Relaxed surfaces of AgTlO2 (R-3m)

Miller indices refer to the conventional cell with roughly a = 3.5 Å, c = 19.0 Å. A slab's termination, or an adsorbate's site, needn't be the most stable one. Unless it was free, the lattice is the bulk crystal's, which may come from another functional.

A (01-12) slab (6 Ag, 12 O and 6 Tl atoms), relaxed in r2SCAN:
24
Lattice="3.4268 0 0 0 6.6983 0 0 0 29.8" pbc="T T F"
O 0 2.951 7.243
Tl 1.713 1.746 7.847
Ag 0 4.902 7.988
O 0 0.272 8.338
O 1.713 2.08 10.094
Tl 0 0.705 10.632
Ag 1.713 4.058 10.698
O 1.713 6.051 11.248
O 0 1.217 12.871
Ag 0 3.201 13.464
Tl 1.713 6.561 13.488
O 0 5.18 14.078
O 1.713 0.328 15.722
Ag 1.713 2.307 16.336
Tl 0 5.645 16.312
O 1.713 4.291 16.929
O 0 6.155 18.552
Ag 0 1.45 19.102
Tl 1.713 4.803 19.168
O 0 3.428 19.706
O 1.713 5.235 21.462
Ag 1.713 0.606 21.812
Tl 0 3.762 21.953
O 1.713 2.557 22.557

A (11-20) slab (7 Ag, 14 O and 7 Tl atoms), relaxed in r2SCAN:
28
Lattice="5.9353 0 0 1.9784 6.3995 0 0 0 24.6803" pbc="T T F"
O 5.687 2.093 7.21
O 2.226 4.307 7.21
Tl 3.957 3.2 7.291
Ag 0 0 7.561
Tl 0.989 3.2 8.838
O 2.9 2.048 8.965
O 5.014 4.352 8.965
Ag 2.968 0 9.105
Ag 0 0 10.626
O 5.928 2.072 10.615
Tl 3.957 3.2 10.646
O 1.985 4.327 10.615
Ag 2.968 0 12.34
O 2.96 2.067 12.34
Tl 0.989 3.2 12.34
O 4.954 4.333 12.34
Tl 3.957 3.2 14.034
Ag 0 0 14.054
O 5.928 2.072 14.065
O 1.985 4.327 14.065
Ag 2.968 0 15.576
O 2.9 2.048 15.716
O 5.014 4.352 15.716
Tl 0.989 3.2 15.842
Ag 0 0 17.119
Tl 3.957 3.2 17.39
O 5.687 2.093 17.47
O 2.226 4.307 17.47
